Relaxed structures from a DFT study of these cases:
- C on O's site with added F near the interface of amorphous Al2O3 on amorphous InGaZnO4
- C on O's site near the interface of amorphous Al2O3 on amorphous InGaZnO4

They can include metastable forms and reference structures, such as a clean host or a free molecule. Learned potentials proposed many of the starting structures, and made any amorphous part.

A periodic cell (Al52CGa20In20O157Zn20, charge +4), relaxed in r2SCAN:
270
Lattice="11 0 0 0 11 0 0 0 25.6374" pbc="T T T"
Ga 8.394 3.703 0.087
O 0.449 10.175 0.203
In 2.501 3.796 0.256
O 7.562 9.466 0.287
Zn 6.839 0.24 0.678
O 5.707 7.064 0.701
Zn 3.63 0.681 0.842
O 9.144 5.301 0.863
Ga 5.745 5.121 1.042
In 9.492 9.279 0.963
In 0.036 6.199 1.114
In 3.591 7.383 1.053
O 5.746 3.11 1.188
O 1.448 7.804 1.204
O 3.837 5.195 1.365
O 9.018 2.679 1.506
Zn 10.895 2.976 1.46
O 3.366 9.943 1.715
O 2.962 2.44 1.838
Zn 1.495 9.739 1.857
O 0.911 4.53 2.236
O 5.776 0.389 2.336
O 0.504 1.294 2.386
O 9.663 7.627 2.409
O 8.962 10.555 2.569
O 6.647 5.328 2.679
Zn 8.557 5.883 2.679
Ga 5.886 2.22 2.765
Zn 3.626 4.265 3.071
O 4.148 7.466 3.075
Ga 1.968 1.932 3.303
Zn 8.713 3.119 3.333
Ga 10.391 0.295 3.387
In 4.431 9.76 3.473
O 0.513 9.738 3.591
O 6.322 8.967 3.673
O 7.381 1.954 3.833
O 9.723 4.614 3.938
In 6.059 6.945 3.867
Ga 10.508 8.15 3.94
In 7.295 10.813 3.911
O 4.586 2.809 3.958
Ga 0.712 4.849 4.082
O 0.79 6.84 4.133
O 2.865 0.573 4.239
Zn 2.713 7.075 4.242
O 2.759 5.133 4.604
O 1.196 2.998 4.654
O 8.023 6.649 4.742
O 10.125 0.826 5.095
O 3.128 8.861 5.07
Zn 1.751 10.216 5.127
O 5.563 0.223 5.227
Ga 4.259 1.466 5.182
O 6.409 4.061 5.273
O 10.229 8.407 5.781
O 7.889 9.957 5.774
In 9.191 5.148 5.917
Zn 10.696 2.46 5.978
O 0.387 5.161 6.115
O 5.519 7.077 6.167
Zn 0.602 7.046 6.315
In 2.303 4.043 6.424
C 6.422 4.287 6.375
In 7.727 7.898 6.419
O 8.956 3.18 6.523
In 9.769 10.39 6.581
O 3.476 2.171 6.663
In 4.067 8.436 6.897
O 0.999 10.666 6.884
In 6.441 10.864 7.226
O 4.329 10.431 7.424
O 0.887 2.789 7.528
O 8.614 6.321 7.487
O 1.935 7.802 7.52
Zn 5.35 5.736 7.591
Zn 2.015 1.195 7.67
O 3.917 4.472 7.746
O 8.595 0.428 7.995
O 7.022 8.979 8.073
O 6.103 1.883 8.16
Ga 1.053 9.316 8.151
In 8.149 2.469 8.3
Ga 4.376 2.705 8.365
O 10.297 9.149 8.678
O 4.327 8.271 9.029
O 3.299 1.277 9.219
Zn 8.236 5.588 9.226
O 6.155 5.939 9.344
Ga 4.005 10.295 9.254
O 9.15 3.876 9.478
O 2.158 9.78 9.533
In 0.182 3.239 9.559
Zn 2.492 7.533 9.564
O 0.005 1.14 9.697
In 6.373 8.236 9.861
In 9.37 10.918 9.946
O 2.014 3.909 10.085
O 4.804 3.34 10.196
Ga 10.132 7.907 10.176
O 5.587 10.517 10.161
O 0.685 6.94 10.3
Zn 1.636 0.405 10.391
O 8.011 1.494 10.434
O 8.423 7.174 10.362
Zn 6.052 1.421 10.478
Ga 4.948 5.176 10.607
O 3.447 6.383 10.776
Ga 3.199 2.835 11.205
O 9.909 9.42 11.295
In 1.594 5.389 11.608
O 2.232 1.41 11.825
In 8.975 2.701 11.845
O 10.861 3.683 11.866
O 3.447 9.332 11.923
O 5.978 8.494 11.981
O 5.617 5.958 12.148
Zn 7.698 6.344 12.139
Ga 4.325 7.542 12.069
O 5.12 1.421 12.204
Zn 5.054 10.439 12.271
O 3.209 4.205 12.418
O 8.132 4.527 12.408
O 10.155 1.146 12.827
Ga 9.881 8.971 13.092
Ga 0.988 1.271 13.166
O 8.362 7.835 13.25
O 0.603 8.221 13.37
Ga 2.311 9.113 13.363
O 0.675 5.527 13.511
O 3.304 7.248 13.529
Zn 4.429 4.978 13.609
Ga 5.903 2.083 13.696
O 7.79 2.184 13.711
Al 10.943 3.959 13.675
Ga 6.749 8.524 13.815
O 6.259 10.28 14.015
O 1.493 10.724 13.969
O 5.93 3.863 14.105
Al 7.767 4.104 14.098
O 1.044 2.723 14.253
Al 0.683 6.895 14.576
O 9.548 9.954 14.572
In 9.3 1.059 14.829
O 9.511 3.876 14.752
O 7.507 5.633 15.039
O 3.119 9.214 15.1
O 5.802 7.674 15.234
O 5.333 1.49 15.374
O 4.206 5.733 15.447
Al 3.673 7.512 15.363
O 10.242 7.2 15.521
O 1.99 6.734 15.698
Al 1.972 10.425 15.72
Al 6.184 10.967 15.656
O 3.096 3.436 15.826
Al 5.907 5.739 15.913
Al 9.895 8.947 15.992
Al 1.399 2.566 16.059
Al 8.694 6.494 16.073
O 7.836 0.292 16.219
Al 2.5 5.067 16.156
O 2.233 1.035 16.275
O 10.568 1.91 16.34
Al 4.636 2.814 16.413
O 0.725 4.28 16.441
O 8.277 8.264 16.378
O 0.476 9.649 16.421
Al 9.907 3.599 16.668
O 5.812 4.128 16.832
O 5.557 9.791 16.799
Al 6.596 8.29 16.944
O 8.142 2.771 17.177
O 8.965 5.128 17.186
O 3.968 7.708 17.285
O 6.719 6.465 17.389
Al 7.369 4.259 17.653
O 2.728 10.185 17.66
Al 7.961 1.135 17.777
Al 4.21 9.348 17.846
O 4.308 1.931 17.885
O 2.626 5.252 17.902
Al 2.651 1.068 18.126
O 1.54 2.532 18.134
Al 0.976 9.577 18.136
Al 2.793 6.911 18.367
Al 1.166 4.33 18.511
O 10.298 3.478 18.581
O 1.424 7.959 18.63
O 6.538 0.551 18.665
O 6.833 8.562 18.722
O 10.24 9.084 18.684
O 9.378 0.816 18.787
Al 10.939 1.809 18.805
O 0.896 0.188 18.926
O 0.138 5.735 18.961
Al 7.268 6.841 19.144
Al 9.494 5.025 19.321
Al 5.122 1.51 19.409
O 7.534 4.692 19.355
O 8.984 6.814 19.405
Al 10.735 7.429 19.35
O 4.594 9.358 19.631
Al 9.534 10.316 19.719
Al 6.446 9.992 19.797
O 3.403 0.86 19.859
O 3.541 6.777 19.949
O 1.944 4.255 20.272
O 6.02 6.414 20.331
O 5.948 2.828 20.379
O 0.504 1.888 20.608
O 8.044 10.181 20.571
Al 6.167 4.652 20.73
Al 4.891 7.769 20.739
Al 1.024 0.197 20.785
O 5.615 0.351 20.893
Al 3.005 5.478 20.998
O 2.121 9.826 21.003
Al 3.831 10.473 20.956
O 9.766 4.71 21.095
O 0.156 7.474 21.076
O 10.501 10.417 21.171
Al 1.435 3.059 21.449
O 6.224 8.775 21.476
O 4.434 4.597 21.598
Al 6.513 1.707 21.688
Al 1.744 8.147 21.818
Al 0.173 5.766 21.871
O 3.684 8.24 22.033
O 1.95 6.297 22.139
Al 7.643 9.509 22.146
O 8.203 2.146 22.152
Al 8.753 3.888 22.288
O 7.188 4.77 22.273
O 2.822 2.392 22.391
O 0.672 4.042 22.634
O 3.964 10.871 22.783
Al 4.214 3.381 22.853
Al 10.588 10.087 22.892
O 1.006 0.456 22.955
O 9.102 8.927 22.97
O 5.643 2.357 23.094
O 7.091 10.975 23.138
Al 2.663 0.886 23.332
O 0.839 8.83 23.312
O 10.232 5.974 23.385
Al 4.208 7.845 23.644
Al 8.366 1.235 23.714
Al 6.644 5.685 23.704
O 5.093 6.379 23.654
Al 5.402 10.722 23.797
Al 9.388 7.398 23.864
O 9.267 3.642 24.019
O 9.839 0.348 24.095
Al 10.97 4.264 24.196
O 7.675 7.058 24.269
O 5.426 9.029 24.304
O 4.108 3.476 24.623
Al 0.527 0.847 24.816
O 2.895 8.03 24.804
O 2.354 0.915 25.038
Al 5.736 2.599 25.009
Al 1.137 8.488 25.047
O 7.497 1.889 25.116
O 6.704 4.491 25.074
O 5.194 0.775 25.222
O 0.43 2.647 25.215
O 1.095 5.18 25.231
O 10.355 7.839 25.298
Al 6.614 8.123 25.273

A periodic cell (Al52CGa20In20O157Zn20, charge +4), relaxed in r2SCAN:
270
Lattice="11 0 0 0 11 0 0 0 25.6374" pbc="T T T"
Ga 8.403 3.697 0.059
O 7.53 9.562 0.312
In 2.491 3.867 0.386
Zn 3.522 0.45 0.706
Zn 6.817 0.334 0.75
O 9.413 5.244 0.827
O 5.776 7.137 0.789
O 0.035 10.759 0.866
Ga 5.757 5.146 0.989
In 9.448 9.411 1.014
O 5.79 3.154 1.065
In 3.668 7.533 1.145
O 1.512 7.855 1.085
O 3.871 5.217 1.305
In 0.138 6.329 1.445
O 8.856 2.723 1.557
O 3.199 2.162 1.727
Zn 1.432 9.705 1.725
O 3.373 9.754 1.74
Zn 10.678 3.297 1.836
O 5.613 0.461 2.337
O 1.149 4.596 2.306
O 9.57 7.776 2.389
Ga 5.147 2.282 2.495
Zn 8.589 6.008 2.524
O 0.539 1.709 2.628
O 6.73 5.324 2.631
O 8.805 10.79 2.669
Zn 7.983 3.469 3.09
O 4.048 7.035 3.191
Ga 10.411 0.452 3.261
Zn 3.637 4.989 3.269
Ga 2.233 2.083 3.378
O 0.425 9.803 3.526
In 4.286 10.149 3.642
O 9.618 4.587 3.703
O 0.704 6.883 3.741
O 6.676 2.33 3.832
In 6.058 7.075 3.792
O 4.161 3.136 3.878
O 6.081 9.148 3.857
In 7.168 0.066 3.962
Ga 10.44 8.223 3.968
O 2.803 0.545 4.239
Ga 0.715 4.953 4.196
Zn 2.518 7.298 4.435
O 8.062 6.867 4.567
O 1.401 3.171 4.698
O 2.633 5.426 4.916
Zn 1.636 10.211 5.047
O 10.129 0.935 5.072
O 3.15 8.934 5.171
Ga 5.2 2.357 5.269
O 5.58 0.545 5.371
In 8.975 5.21 5.659
O 10.173 8.56 5.767
O 7.889 10.169 5.781
Zn 0.141 2.266 5.867
O 0.064 5.271 5.982
O 5.608 6.993 5.986
C 7.489 3.669 6.129
O 6.208 3.892 6.091
In 7.808 8.091 6.255
O 7.918 2.513 6.362
In 2.436 4.088 6.501
O 3.819 2.378 6.591
In 9.776 10.559 6.621
Zn 10.934 7.003 6.884
In 4.372 8.44 6.863
O 1.059 10.707 6.857
Zn 2.79 0.806 7.144
Zn 5.438 5.561 7.245
O 8.937 6.626 7.322
In 6.394 10.972 7.286
O 0.99 2.881 7.417
O 4.227 10.437 7.462
O 1.621 7.696 7.605
O 6.627 8.895 7.792
O 3.952 4.592 7.936
O 8.496 0.324 8.158
Ga 1.068 9.366 8.166
O 6.059 1.84 8.466
Ga 4.354 2.772 8.478
In 8.104 2.338 8.593
O 10.286 9.217 8.716
O 9.167 4.035 8.759
Zn 8.238 5.718 8.935
O 4.22 8.206 8.975
O 3.309 1.299 9.074
O 6.196 5.928 9.072
In 0.172 3.371 9.304
Ga 3.927 10.146 9.348
Zn 2.387 7.209 9.355
O 10.859 1.274 9.512
O 2.084 9.915 9.562
In 6.343 8.227 9.761
Zn 1.628 0.769 9.995
O 2.039 4.007 9.96
O 5.608 10.384 10.092
In 9.445 10.951 10.112
O 8.34 7.204 10.239
Ga 10.085 7.928 10.152
O 4.742 3.376 10.306
Ga 4.922 5.238 10.317
O 0.553 6.857 10.287
Zn 6.022 1.331 10.505
O 8.052 1.55 10.601
O 3.41 6.341 10.697
Ga 3.072 3.018 11.205
O 10.767 3.791 11.323
O 9.849 9.36 11.356
In 1.303 5.29 11.6
O 2.201 1.474 11.671
O 5.611 5.882 11.944
O 3.497 9.288 11.858
In 9.138 2.742 11.986
Zn 7.674 6.285 12.02
Ga 4.31 7.478 11.957
O 6.003 8.412 11.965
O 5.214 1.265 12.242
Zn 5.125 10.322 12.3
O 8.185 4.522 12.472
O 2.934 4.236 12.556
O 10.199 1.078 12.79
Ga 1.047 1.232 13.06
Ga 9.877 8.878 13.138
O 8.38 7.718 13.251
Ga 2.361 9.072 13.3
Zn 4.436 4.952 13.448
O 0.636 8.187 13.365
O 0.451 5.484 13.548
O 3.374 7.22 13.484
Ga 5.951 2.024 13.695
O 7.837 2.154 13.778
Ga 6.762 8.409 13.802
O 1.576 10.706 13.902
O 5.91 3.824 14.042
O 6.328 10.173 14.042
Al 7.75 4.069 14.122
O 1.001 2.588 14.264
Al 0.093 4.059 14.451
Al 0.691 6.885 14.573
O 9.572 9.878 14.621
In 9.35 0.981 14.831
O 9.425 3.795 14.932
O 7.504 5.576 15.081
O 3.15 9.163 15.067
O 5.806 7.589 15.247
Al 3.709 7.458 15.314
O 5.377 1.421 15.378
O 4.212 5.658 15.396
O 2.029 6.674 15.645
O 10.279 7.158 15.581
Al 2.001 10.373 15.657
Al 6.229 10.891 15.659
O 3.113 3.349 15.847
Al 5.892 5.68 15.903
Al 1.444 2.478 16.093
O 0.738 4.258 16.129
Al 2.576 5.015 16.116
Al 8.722 6.427 16.082
Al 9.916 8.899 16.086
O 7.868 0.26 16.246
O 2.251 0.951 16.299
O 10.563 1.862 16.419
Al 4.652 2.722 16.419
O 8.28 8.18 16.397
O 0.532 9.61 16.393
Al 9.738 3.459 16.792
O 5.793 4.065 16.82
O 5.592 9.717 16.801
Al 6.601 8.201 16.956
O 8.949 5.085 17.249
O 8.079 2.74 17.309
O 3.988 7.637 17.28
O 6.691 6.367 17.431
Al 7.305 4.276 17.7
O 2.78 10.125 17.69
Al 7.942 1.07 17.819
O 4.318 1.867 17.91
O 2.572 5.185 17.88
Al 4.249 9.277 17.853
Al 2.665 0.999 18.148
O 1.557 2.539 18.087
Al 1.039 9.541 18.11
Al 2.798 6.85 18.352
O 10.325 3.441 18.581
O 1.422 7.893 18.563
O 10.248 9.041 18.582
O 6.524 0.479 18.689
Al 1.205 4.275 18.661
O 6.844 8.493 18.733
O 9.389 0.761 18.788
Al 10.948 1.752 18.78
O 0.935 0.172 18.882
O 0.141 5.681 18.929
Al 7.279 6.786 19.177
Al 9.496 5 19.326
Al 10.761 7.386 19.303
Al 5.125 1.452 19.446
O 7.544 4.674 19.403
O 9.004 6.788 19.422
O 4.634 9.305 19.641
Al 9.557 10.243 19.69
Al 6.459 9.934 19.816
O 3.403 0.816 19.895
O 3.527 6.726 19.954
O 5.977 2.779 20.395
O 1.907 4.228 20.369
O 6.017 6.362 20.353
O 0.502 1.873 20.563
O 8.068 10.146 20.553
Al 4.922 7.731 20.736
Al 1.058 0.144 20.771
Al 6.182 4.606 20.777
O 5.625 0.303 20.932
O 2.144 9.693 20.854
Al 3.021 5.444 21.044
O 0.217 7.41 21.018
Al 3.821 10.4 20.973
O 9.822 4.669 21.102
O 10.54 10.284 21.114
O 6.285 8.726 21.487
Al 1.343 3.019 21.553
O 4.436 4.536 21.607
Al 6.532 1.669 21.718
Al 1.792 8.11 21.763
Al 0.188 5.761 21.875
O 3.738 8.226 22.022
Al 7.701 9.5 22.143
O 8.232 2.117 22.187
O 1.981 6.277 22.19
Al 8.813 3.843 22.306
O 7.261 4.742 22.274
O 2.758 2.375 22.46
O 1.103 0.319 22.607
O 0.655 4.069 22.756
O 3.927 10.852 22.806
Al 4.165 3.346 22.88
Al 10.761 10.077 22.889
O 9.175 9.023 23.013
O 5.623 2.343 23.094
O 7.118 10.956 23.138
Al 2.558 0.821 23.332
O 0.932 8.677 23.335
O 10.257 6.089 23.384
O 5.221 6.343 23.561
Al 4.304 7.77 23.608
Al 8.42 1.179 23.726
Al 6.777 5.716 23.684
Al 5.401 10.698 23.771
Al 9.428 7.512 23.931
O 9.323 3.701 24.044
O 10.016 0.481 24.115
Al 10.954 4.503 24.319
O 7.721 7.14 24.296
O 5.431 9.015 24.307
O 4.054 3.452 24.642
Al 1.244 7.606 24.825
O 3.034 7.707 24.772
O 2.1 0.768 25.013
Al 5.689 2.551 24.967
O 7.49 1.871 25.074
O 6.811 4.594 25.085
O 5.146 0.741 25.202
O 1.11 5.622 25.211
Al 0.357 1.072 25.299
O 10.388 7.949 25.344
Al 6.641 8.181 25.305
O 0.499 2.939 25.477

A periodic cell (Al52CGa20In20O157Zn20), relaxed in r2SCAN:
270
Lattice="11 0 0 0 11 0 0 0 25.6374" pbc="T T T"
O 7.55 9.49 0.198
O 0.323 9.914 0.223
Ga 8.301 3.729 0.286
In 2.522 3.897 0.459
Zn 6.988 0.281 0.718
Zn 3.577 0.524 0.711
O 5.701 7.156 0.662
Ga 5.77 5.27 1.012
O 8.956 5.33 1.039
In 9.41 9.121 0.987
O 5.872 3.222 1.143
In 3.574 7.491 1.087
O 1.399 7.702 1.136
In 10.946 6.143 1.172
O 3.881 5.275 1.391
O 3.089 2.204 1.648
O 9.02 2.663 1.637
Zn 10.922 2.904 1.608
O 3.359 9.776 1.609
O 0.395 0.988 1.718
Zn 1.461 9.609 1.858
O 0.953 4.44 2.123
O 5.853 0.388 2.376
O 8.764 10.655 2.373
O 9.568 7.606 2.473
Ga 5.838 2.223 2.621
O 6.342 5.427 2.861
Zn 8.443 5.856 2.886
Ga 10.338 0.313 3.048
O 4.168 7.51 3.115
Zn 4.309 4.852 3.307
Ga 2.78 2.042 3.431
O 0.361 9.742 3.5
In 4.255 9.795 3.511
Zn 8.845 2.893 3.559
O 0.837 6.698 3.676
O 4.538 2.845 3.873
O 9.752 4.588 3.947
O 7.115 2.193 3.968
Ga 0.855 4.831 3.994
Ga 10.584 8.027 3.976
In 7.325 10.86 4.036
O 2.935 0.378 4.139
In 6.04 7.127 4.218
O 6.096 9.184 4.168
Zn 2.636 7.126 4.26
O 1.537 3.005 4.373
O 10.041 1.429 4.48
O 2.927 5.22 4.59
O 8.036 6.773 4.889
Zn 1.588 10.244 5.023
O 2.915 8.845 5.083
Ga 5.468 2.192 5.436
O 8.693 10.011 5.399
O 6.207 0.579 5.749
Zn 0.193 2.66 5.721
O 10.564 8.096 5.795
In 9.077 5.101 5.896
O 6.392 3.839 6.024
O 0.518 4.915 5.992
O 5.022 6.83 6.061
In 2.669 4.079 6.338
In 9.715 0.419 6.488
In 8.544 8.204 6.534
O 3.997 2.316 6.553
C 7.426 3.885 6.728
O 0.824 10.756 6.75
Zn 0.335 6.648 6.883
In 3.849 8.339 6.896
O 9.793 2.492 7.071
Zn 2.651 0.913 7.183
O 1.488 2.566 7.252
O 4.04 10.388 7.383
Zn 5.356 5.748 7.538
O 9.368 6.401 7.586
O 1.77 7.74 7.644
In 6.26 10.787 7.662
O 6.938 8.754 7.761
O 3.943 4.519 7.961
Ga 0.828 9.351 7.987
O 8.326 0.359 8.1
In 8 2.512 8.438
Ga 4.323 2.721 8.516
O 5.954 1.822 8.575
O 10.138 9.115 8.714
In 0.17 3.084 8.838
O 4.269 8.242 9.022
O 3.261 1.204 9.16
Zn 8.459 5.604 9.167
O 6.219 5.876 9.248
Ga 3.846 10.176 9.3
O 1.965 9.767 9.441
O 9.26 3.874 9.548
Zn 2.33 7.555 9.597
O 10.862 1.179 9.655
In 6.379 8.177 9.716
O 5.647 10.383 9.856
O 1.686 3.91 9.998
In 9.289 10.899 9.976
Zn 1.581 0.551 10.15
Ga 10.056 7.955 10.22
O 4.567 3.397 10.35
O 8.348 7.168 10.347
Ga 4.863 5.228 10.441
O 0.562 6.946 10.41
Zn 6.029 1.301 10.522
O 7.998 1.52 10.533
O 3.356 6.375 10.734
Ga 2.887 2.995 11.155
O 9.836 9.42 11.383
In 1.258 5.335 11.603
O 2.172 1.419 11.733
In 9.133 2.807 11.703
O 3.422 9.342 11.825
Ga 4.281 7.507 11.988
O 5.938 8.49 12.002
O 10.901 3.719 12.143
O 5.543 5.929 12.052
Zn 7.634 6.311 12.08
O 5.213 1.229 12.247
O 8.142 4.523 12.419
Zn 5.045 10.33 12.384
O 2.885 4.242 12.491
O 10.123 1.129 12.827
Ga 0.954 1.286 13.088
Ga 9.844 8.963 13.169
O 8.35 7.765 13.297
Ga 2.311 9.11 13.314
O 0.586 8.253 13.447
Zn 4.35 4.9 13.468
O 3.297 7.325 13.504
Ga 5.93 2.034 13.695
O 0.63 5.571 13.682
O 7.787 2.187 13.792
Ga 6.726 8.456 13.81
Al 10.983 3.976 13.9
O 1.541 10.752 13.909
O 5.875 3.84 14.021
Al 7.755 4.054 14.077
O 6.283 10.212 14.079
O 1.005 2.615 14.339
Al 0.671 6.962 14.678
O 9.53 9.933 14.672
In 9.307 1.055 14.821
O 9.474 3.846 14.851
O 7.48 5.581 15.046
O 3.148 9.237 15.084
O 5.755 7.616 15.238
Al 3.679 7.515 15.327
O 5.323 1.453 15.386
O 4.155 5.701 15.36
Al 1.98 10.442 15.644
O 10.243 7.228 15.656
Al 6.197 10.939 15.684
O 3.085 3.411 15.842
Al 5.851 5.695 15.849
O 2.01 6.775 15.759
Al 1.409 2.536 16.103
Al 2.495 5.06 16.124
Al 8.671 6.485 16.054
O 7.834 0.303 16.245
Al 9.867 8.967 16.153
O 2.259 1.009 16.3
O 10.55 1.877 16.446
Al 4.608 2.763 16.421
O 0.714 4.27 16.375
O 8.206 8.231 16.376
O 0.528 9.652 16.378
Al 9.858 3.579 16.683
O 5.763 4.097 16.782
O 5.554 9.757 16.806
Al 6.532 8.22 16.946
O 8.088 2.795 17.231
O 8.931 5.136 17.204
O 3.984 7.684 17.298
O 6.65 6.393 17.384
Al 7.297 4.303 17.63
O 2.764 10.18 17.705
Al 7.913 1.149 17.791
O 4.311 1.933 17.935
O 2.614 5.226 17.889
Al 4.221 9.323 17.864
O 1.551 2.541 18.102
Al 1.028 9.585 18.084
Al 2.654 1.055 18.151
Al 2.769 6.894 18.347
O 10.3 3.486 18.529
Al 1.144 4.321 18.501
O 10.182 9.082 18.495
O 1.396 7.953 18.578
O 6.499 0.533 18.661
Al 10.904 1.787 18.696
O 6.763 8.504 18.725
O 9.341 0.802 18.763
O 0.114 5.752 18.839
O 0.874 0.184 18.855
Al 9.47 5.039 19.21
Al 7.215 6.785 19.152
O 7.473 4.731 19.336
O 8.951 6.831 19.342
Al 10.706 7.428 19.257
Al 5.127 1.509 19.479
O 4.575 9.347 19.647
Al 9.501 10.281 19.646
Al 6.402 9.97 19.801
O 3.355 0.883 19.899
O 3.479 6.764 19.961
O 1.856 4.262 20.296
O 5.965 6.389 20.358
O 0.447 1.891 20.487
O 5.995 2.797 20.456
O 8.017 10.168 20.517
Al 0.991 0.18 20.736
Al 6.161 4.618 20.773
Al 4.864 7.764 20.756
O 5.586 0.348 20.891
O 9.784 4.707 20.939
O 2.091 9.746 20.852
Al 2.949 5.463 21.02
O 0.123 7.464 20.986
Al 3.775 10.468 20.961
O 10.467 10.331 21.081
Al 1.317 3.022 21.441
O 6.222 8.774 21.478
O 4.38 4.569 21.616
Al 6.6 1.653 21.82
Al 0.077 5.772 21.802
Al 1.685 8.156 21.762
O 3.634 8.248 22.02
O 1.849 6.275 22.145
Al 7.612 9.613 22.145
O 8.271 2.326 22.235
O 7.202 4.846 22.282
Al 8.88 4.175 22.371
O 2.698 2.456 22.483
O 1.022 0.429 22.556
O 0.464 3.985 22.621
O 3.886 10.933 22.77
Al 4.144 3.377 22.907
Al 10.63 10.214 22.874
O 7.002 0.095 23.022
O 9.079 9.067 22.998
O 5.611 2.4 23.125
O 9.807 5.926 23.092
Al 2.489 0.861 23.31
O 0.788 8.828 23.27
O 5.037 6.417 23.613
Al 4.152 7.884 23.638
Al 6.6 5.756 23.679
Al 9.294 7.447 23.76
Al 5.363 10.807 23.76
Al 8.711 1.7 23.853
O 10.011 0.519 24.189
O 9.322 3.528 24.181
O 7.589 7.16 24.192
Al 0.097 3.967 24.307
O 5.351 9.101 24.263
O 4.059 3.484 24.681
O 2.841 8 24.777
O 2.183 0.575 24.982
Al 5.71 2.615 25.006
Al 1.059 8.372 25.008
O 6.713 4.6 25.057
O 5.207 0.799 25.238
O 7.514 1.951 25.161
O 1.002 5.177 25.19
O 10.284 7.664 25.219
Al 6.557 8.208 25.204
O 0.587 2.6 25.325
Al 0.467 0.752 25.492
